Relaxed surfaces of SmCrTeO6 (P-31c)

Miller indices refer to the conventional cell with roughly a = 5.2 Å, c = 10.1 Å. A slab's termination, or an adsorbate's site, needn't be the most stable one. Unless it was free, the lattice is the bulk crystal's, which may come from another functional.

A (10-13) slab (16 Cr, 96 O, 16 Sm and 16 Te atoms), relaxed in r2SCAN+rVV10+U with the first 56 atoms held:
144
Lattice="10.2692 0 0 -2.5673 16.6444 0 0 0 25.8714" pbc="T T F"
Sm 0 5.953 10.93
Sm 5.135 5.953 10.93
O -0.973 8.088 11.102
O 4.162 8.088 11.102
O 0.688 11.677 11.102
O 5.823 11.677 11.102
Cr 0 9.817 11.151
Cr 5.135 9.817 11.151
O 3.474 2.862 11.47
O 8.608 2.862 11.47
O -0.973 15.614 11.696
O 4.162 15.614 11.696
O 1.879 6.83 12.041
O 7.014 6.83 12.041
Te 2.567 8.629 12.038
Te 7.702 8.629 12.038
O 3.474 10.327 12.11
O 8.608 10.327 12.11
Sm 2.567 12.493 12.259
Sm 7.702 12.493 12.259
O 1.661 14.659 12.409
O 6.796 14.659 12.409
O 0.688 1.512 12.478
O 5.823 1.512 12.478
Te 2.567 16.357 12.481
Te 7.702 16.357 12.481
O 0.973 9.372 12.823
O 6.107 9.372 12.823
O 4.228 5.479 13.049
O 9.363 5.479 13.049
O 3.54 0.254 13.417
O 8.675 0.254 13.417
O -0.688 13.308 13.416
O 4.446 13.308 13.416
Cr 0 15.169 13.367
Cr 5.135 15.169 13.367
Sm 2.567 2.389 13.589
Sm 7.702 2.389 13.589
O 1.595 4.524 13.762
O 6.729 4.524 13.762
Cr 2.567 6.253 13.811
Cr 7.702 6.253 13.811
O 3.256 8.114 13.762
O 8.39 8.114 13.762
O -1.661 15.943 14.13
O 3.474 15.943 14.13
O 1.595 12.05 14.355
O 6.729 12.05 14.355
O 4.446 3.266 14.7
O 9.581 3.266 14.7
Te 0 5.065 14.697
Te 5.135 5.065 14.697
O 0.906 6.763 14.769
O 6.041 6.763 14.769
Sm 0 8.929 14.919
Sm 5.135 8.929 14.919
O 3.172 7.34 7.804
O 8.306 7.34 7.804
O -0.946 12.504 7.757
O 4.189 12.504 7.757
O 2.057 4.142 8.069
O 7.191 4.142 8.069
Cr 2.31 5.931 8.425
Cr 7.444 5.931 8.425
O 1.681 11.564 8.412
O 6.816 11.564 8.412
Sm 2.703 9.367 8.481
Sm 7.838 9.367 8.481
O -1.787 15.074 8.499
O 3.347 15.074 8.499
Cr 2.774 13.452 8.576
Cr 7.909 13.451 8.576
O 4.155 2.521 9.04
O 9.29 2.521 9.04
O 0.868 6.604 8.957
O 6.002 6.604 8.957
O -0.586 10.298 9.332
O 4.548 10.298 9.332
Te 0.106 12.155 9.305
Te 5.24 12.155 9.305
O 0.984 13.878 9.335
O 6.118 13.878 9.335
O 1.656 1.591 9.665
O 6.79 1.591 9.665
Te 2.597 3.304 9.744
Te 7.731 3.304 9.744
Sm -0.113 16.072 9.68
Sm 5.022 16.072 9.68
O 3.195 5.223 9.928
O 8.33 5.223 9.928
O -1.513 12.874 10.166
O 3.621 12.875 10.166
O 1.667 9.061 10.395
O 6.802 9.061 10.395
O 4.455 0.189 10.74
O 9.59 0.189 10.74
Cr -0.017 2.104 10.656
Cr 5.117 2.104 10.656
O 0.977 3.819 10.688
O 6.111 3.819 10.688
O -0.976 11.125 15.098
O 4.159 11.125 15.098
O 0.686 14.626 15.109
O 5.821 14.626 15.109
Te 0.04 12.801 15.16
Te 5.175 12.801 15.16
O 3.523 5.803 15.478
O 8.657 5.803 15.478
O 1.795 1.993 15.766
O 6.93 1.993 15.766
O -1.577 13.357 16.064
O 3.558 13.357 16.064
O 1.875 9.714 16.214
O 7.009 9.714 16.214
Cr 2.639 11.617 16.226
Cr 7.774 11.617 16.226
Sm 2.639 15.505 16.177
Sm 7.773 15.505 16.177
O 0.604 4.605 16.446
O 5.738 4.605 16.446
O 4.284 0.946 16.509
O 9.419 0.946 16.509
Cr 0.042 2.653 16.538
Cr 5.176 2.653 16.538
O 1.025 12.469 16.748
O 6.16 12.469 16.748
O -0.839 8.59 17.004
O 4.296 8.59 17.004
O -0.755 16.33 17.314
O 4.379 16.33 17.314
Sm 2.515 5.106 17.367
Sm 7.65 5.106 17.367
Te 2.557 1.432 17.472
Te 7.692 1.432 17.472
O 3.666 3.2 17.532
O 8.801 3.2 17.532
O 3.265 11.292 17.701
O 8.399 11.292 17.701
Te 2.688 8.979 17.825
Te 7.823 8.979 17.825
O 2.07 7.195 17.873
O 7.205 7.195 17.872
O 1.088 2.506 18.156
O 6.223 2.506 18.156

A (11-24) slab (12 Cr, 72 O, 12 Sm and 12 Te atoms), relaxed in r2SCAN+rVV10+U with the first 36 atoms held:
108
Lattice="8.8934 0 0 0 14.3016 0 0 0 24.9775" pbc="T T F"
O 4.485 2.973 11.304
O 4.408 10.124 11.304
O 7.247 3.13 11.455
O 1.608 3.178 11.502
O 1.646 10.281 11.455
O 7.285 10.328 11.502
Cr 2.964 1.732 11.595
Te 5.929 1.732 11.595
Sm 4.447 5.307 11.595
Te 2.964 8.883 11.595
Cr 5.929 8.883 11.595
Sm 4.447 12.458 11.595
O 1.608 0.286 11.689
O 7.247 0.334 11.735
O 7.285 7.437 11.689
O 1.646 7.485 11.735
O 4.485 0.491 11.887
O 4.408 7.641 11.887
O 0.038 4.817 13.091
O 8.855 11.968 13.091
O 2.8 4.973 13.242
O 6.093 12.124 13.242
O 6.055 5.021 13.288
O 2.839 12.172 13.288
Sm 0 0 13.382
Te 1.482 3.575 13.382
Cr 7.411 3.575 13.382
Sm 0 7.151 13.382
Cr 1.482 10.726 13.382
Te 7.411 10.726 13.382
O 6.055 2.13 13.476
O 2.8 2.178 13.522
O 2.839 9.281 13.476
O 6.093 9.328 13.522
O 0.038 2.334 13.674
O 8.855 9.485 13.674
O 4.283 6.455 7.624
O 4.61 13.606 7.624
O 4.15 3.958 7.914
O 7.115 6.516 7.935
O 1.671 6.807 7.875
O 4.744 11.109 7.913
O 1.778 13.667 7.935
O 7.222 13.958 7.875
O 1.451 4.013 7.973
O 7.442 11.164 7.973
Cr 5.81 5.106 8.103
Te 2.77 5.299 8.091
Cr 3.083 12.257 8.103
Te 6.124 12.45 8.091
Sm 4.766 1.737 8.184
O 6.712 3.461 8.205
Sm 4.126 8.889 8.184
O 2.182 10.611 8.205
O 0.12 1.152 9.492
Sm 8.59 3.479 9.512
O 8.774 8.303 9.492
Sm 0.303 10.63 9.512
O 2.95 1.279 9.63
O 5.944 8.43 9.63
Te 7.326 7.047 9.743
Te 1.567 14.198 9.743
O 6.129 1.28 9.756
Cr 1.365 7.046 9.833
O 2.764 8.431 9.756
Cr 7.528 14.197 9.833
O 2.802 5.598 9.941
O 5.995 5.6 9.95
O 6.091 12.749 9.94
O 2.899 12.751 9.95
O 8.773 5.791 10.058
O 0.12 12.942 10.058
O 4.567 6.667 14.919
O 4.327 13.818 14.919
O 1.644 6.86 15.037
O 7.346 6.858 15.028
O 1.548 14.009 15.028
O 7.249 14.011 15.037
Cr 3.081 5.412 15.144
Cr 5.812 12.563 15.145
O 1.683 4.027 15.221
Te 6.014 5.411 15.235
O 7.211 11.178 15.221
Te 2.879 12.562 15.234
O 7.396 4.028 15.347
O 1.497 11.179 15.347
Sm 4.144 1.829 15.465
O 4.567 4.155 15.485
Sm 4.75 8.979 15.465
O 4.327 11.306 15.485
O 2.265 1.847 16.772
Sm 0.321 3.569 16.793
O 6.628 8.997 16.773
Sm 8.574 10.721 16.793
Te 7.216 0.008 16.887
Cr 1.364 0.202 16.875
Te 1.677 7.16 16.887
Cr 7.53 7.352 16.875
O 5.898 1.294 17.004
O 6.225 5.942 17.043
O 2.996 8.445 17.004
O 2.669 13.093 17.043
O 8.596 1.349 17.065
O 2.776 5.651 17.102
O 0.297 8.5 17.064
O 6.118 12.802 17.103
O 0.164 6.003 17.354
O 8.73 13.154 17.354

A (10-10) slab (8 Cr, 48 O, 8 Sm and 8 Te atoms), relaxed in r2SCAN+rVV10+U:
72
Lattice="5.1346 0 0 0 9.9539 0 0 0 34.729" pbc="T T F"
O 3.536 1.473 7.916
O 1.599 3.504 7.916
Cr 0 2.488 7.979
O 0.96 1.348 9.096
O 4.175 3.629 9.096
Te 2.567 2.488 9.194
O 3.279 1.444 10.661
O 1.856 3.533 10.661
O 3.313 6.331 10.76
O 1.821 8.6 10.76
Sm 0.078 0.015 10.876
Sm 5.057 4.962 10.876
Te 2.567 7.465 12.053
Cr 2.567 2.488 12.176
O 0.97 6.389 12.284
O 4.165 8.542 12.284
O 0.919 1.421 12.38
O 4.216 3.555 12.38
O 3.556 1.409 13.528
O 1.579 3.568 13.528
O 3.46 6.419 13.476
O 1.675 8.512 13.476
Cr 0 7.465 13.644
Te 0 2.488 13.711
O 0.699 1.412 15.123
O 4.436 3.565 15.123
Sm 2.57 5.026 15.113
Sm 2.564 9.905 15.113
O 0.671 6.384 15.178
O 4.464 8.546 15.178
Cr 0 2.488 16.643
Te 0 7.465 16.628
O 3.533 6.398 16.74
O 1.602 8.533 16.74
O 3.47 1.413 16.783
O 1.664 3.564 16.783
O 0.903 6.39 17.946
O 4.232 8.541 17.946
O 0.966 1.421 17.989
O 4.169 3.556 17.989
Te 2.567 2.488 18.101
Cr 2.567 7.465 18.086
Sm 0.003 0.049 19.616
O 3.238 1.408 19.551
O 1.896 3.569 19.551
Sm 5.131 4.928 19.616
O 3.266 6.388 19.606
O 1.868 8.542 19.606
Te 2.567 7.465 21.018
Cr 2.567 2.488 21.085
O 0.988 6.386 21.201
O 4.146 8.545 21.201
O 0.893 1.442 21.253
O 4.242 3.535 21.253
O 3.486 6.398 22.349
O 1.649 8.532 22.349
O 3.537 1.412 22.445
O 1.597 3.565 22.445
Cr 0 7.465 22.553
Te 0 2.488 22.676
Sm 2.645 4.992 23.853
Sm 2.489 9.939 23.853
O 0.746 1.354 23.97
O 4.389 3.623 23.97
O 0.712 6.42 24.068
O 4.423 8.51 24.068
Te 0 7.465 25.535
O 3.527 6.325 25.633
O 1.607 8.606 25.633
Cr 2.567 7.465 26.75
O 0.968 6.45 26.813
O 4.166 8.481 26.813

A (0001) slab (8 Cr, 48 O, 8 Sm and 8 Te atoms), relaxed in r2SCAN+rVV10+U:
72
Lattice="5.1346 0 0 0 8.8934 0 0 0 35.3678" pbc="T T F"
Sm 0.101 8.65 8.3
O 1.296 6.462 8.934
O 3.962 7.12 9.05
O 2.073 0.077 9.066
O 1.745 2.734 9.131
O 4.512 4.385 9.106
O 4.302 1.531 9.175
Te 5.031 5.855 10.121
Te 2.66 1.547 10.248
Cr 0.128 2.981 10.184
Cr 2.449 7.397 10.209
O 0.762 4.544 11.242
O 3.438 5.994 11.223
O 0.713 7.324 11.175
O 3.286 0.021 11.257
O 1.057 1.587 11.313
O 3.599 2.795 11.33
Sm 5.134 0.031 12.718
Sm 2.571 4.419 12.702
O 4.209 1.654 14.134
O 1.581 2.826 14.128
O 4.455 4.41 14.115
O 1.674 6.095 14.102
O 4.174 7.288 14.112
O 1.887 8.857 14.12
Cr 2.557 1.482 15.208
Te 5.125 2.966 15.205
Cr 0.011 5.928 15.181
Te 2.579 7.41 15.184
O 0.89 1.641 16.276
O 3.526 2.852 16.274
O 0.69 4.412 16.266
O 3.487 6.094 16.259
O 0.985 7.277 16.259
O 3.257 8.852 16.269
Sm 2.564 4.469 17.686
Sm 0.003 8.871 17.682
O 1.877 0.035 19.101
O 4.176 1.595 19.094
O 1.677 2.805 19.092
O 4.445 4.488 19.099
O 1.582 6.064 19.108
O 4.214 7.246 19.109
Te 2.577 1.48 20.163
Cr 0.01 2.964 20.16
Te 5.123 5.931 20.184
Cr 2.556 7.412 20.187
O 0.987 1.621 21.24
O 3.493 2.793 21.234
O 0.681 4.483 21.248
O 3.247 0.037 21.253
O 3.528 6.052 21.256
O 0.894 7.245 21.265
Sm 5.131 0.028 22.666
Sm 2.568 4.416 22.65
O 4.103 1.652 24.038
O 1.51 2.86 24.055
O 4.416 4.426 24.11
O 4.264 7.346 24.145
O 1.805 8.796 24.126
O 1.854 6.016 24.192
Te 5.042 2.9 25.12
Cr 2.439 1.466 25.184
Cr 0.118 5.943 25.159
Te 2.671 7.485 25.247
O 0.823 1.712 26.237
O 3.4 2.916 26.193
O 3.189 0.062 26.261
O 0.495 4.369 26.302
O 3.739 6.221 26.318
O 1.271 6.879 26.434
Sm 2.466 4.69 27.068

A (10-12) slab (12 Cr, 72 O, 12 Sm and 12 Te atoms), relaxed in r2SCAN+rVV10+U with the first 44 atoms held:
108
Lattice="5.1346 0 0 0 13.3481 0 0 0 34.3879" pbc="T T F"
O 1.879 1.133 13.134
O 4.446 7.858 13.191
O 3.474 5.135 13.365
O 0.973 11.835 13.394
O 4.228 2.256 14.391
O 1.595 8.904 14.362
O 0.688 6.257 14.622
O 3.256 12.88 14.565
Cr 2.567 1.346 14.983
Te 0 8.02 14.983
O 1.595 3.05 15.28
O 4.228 9.699 15.251
Sm 2.567 5.177 15.536
Sm 0 11.851 15.536
O 0.906 0.655 15.821
O 3.54 7.303 15.792
Te 0 2.333 16.089
Cr 2.567 9.007 16.089
O 4.446 4.096 16.45
O 1.879 10.821 16.507
O 3.54 1.449 16.71
O 0.906 8.098 16.681
O 1.661 5.218 17.707
O 4.162 11.867 17.678
O 0.688 2.495 17.881
O 3.256 9.22 17.938
Cr 0 4.309 18.299
Te 2.567 10.983 18.299
O 4.162 6.013 18.596
O 1.661 12.661 18.567
Sm 2.567 1.465 18.852
Sm 0 8.139 18.852
O 3.474 3.617 19.137
O 0.973 10.266 19.108
Te 2.567 5.296 19.405
Cr 0 11.97 19.405
O 4.446 0.436 19.823
O 1.879 7.059 19.766
O 0.973 4.412 20.026
O 3.474 11.06 19.997
O 1.595 1.481 20.994
O 4.228 8.181 21.022
O 3.256 5.458 21.196
O 0.688 12.183 21.254
O 1.564 3.017 7.728
O 4.166 9.736 7.772
O 0.697 0.373 7.938
O 3.287 7.007 8.021
Cr 2.665 8.676 8.425
Te 0.132 2.058 8.467
O 4.255 3.719 8.521
O 1.622 10.498 8.598
Sm 4.955 6.031 8.903
O 3.553 1.369 9.012
Sm 2.482 12.571 8.989
O 0.894 8.084 9.144
Cr 2.614 3.109 9.397
Te 0.01 9.794 9.365
O 4.455 11.585 9.806
O 1.894 4.881 9.867
O 0.976 2.157 10.144
O 3.556 8.919 10.114
O 4.172 5.951 11.052
O 1.659 12.657 11.068
O 0.706 9.956 11.184
O 3.318 3.305 11.261
Te 2.57 5.051 11.649
Cr 5.124 11.73 11.646
O 1.665 6.729 11.935
O 4.152 0.099 11.959
Sm 2.54 8.886 12.194
Sm 5.125 2.239 12.273
O 0.988 4.335 12.485
O 3.469 11.045 12.493
Cr 0.006 6.046 12.776
Te 2.569 12.718 12.779
Te 5.133 0.598 21.608
Cr 2.562 7.27 21.612
O 4.233 2.271 21.895
O 1.579 8.981 21.903
Sm 2.577 11.077 22.115
Sm 0.027 4.43 22.194
O 3.549 13.217 22.429
O 0.902 6.587 22.452
Cr 2.578 1.586 22.742
Te 5.132 8.265 22.739
O 4.384 10.011 23.127
O 1.862 3.36 23.204
O 0.909 0.659 23.32
O 3.529 7.365 23.336
O 1.591 11.159 24.244
O 4.146 4.397 24.274
O 0.673 8.435 24.521
O 3.247 1.731 24.582
Te 2.558 3.522 25.023
Cr 5.088 10.207 24.991
O 1.673 5.232 25.244
Sm 0.086 0.745 25.399
O 4.149 11.947 25.376
Sm 2.747 7.285 25.485
O 0.946 2.818 25.79
O 3.447 9.597 25.866
Te 2.436 11.258 25.921
Cr 5.037 4.64 25.963
O 4.415 6.309 26.367
O 1.871 12.943 26.45
O 3.536 3.58 26.616
O 1.003 10.299 26.66
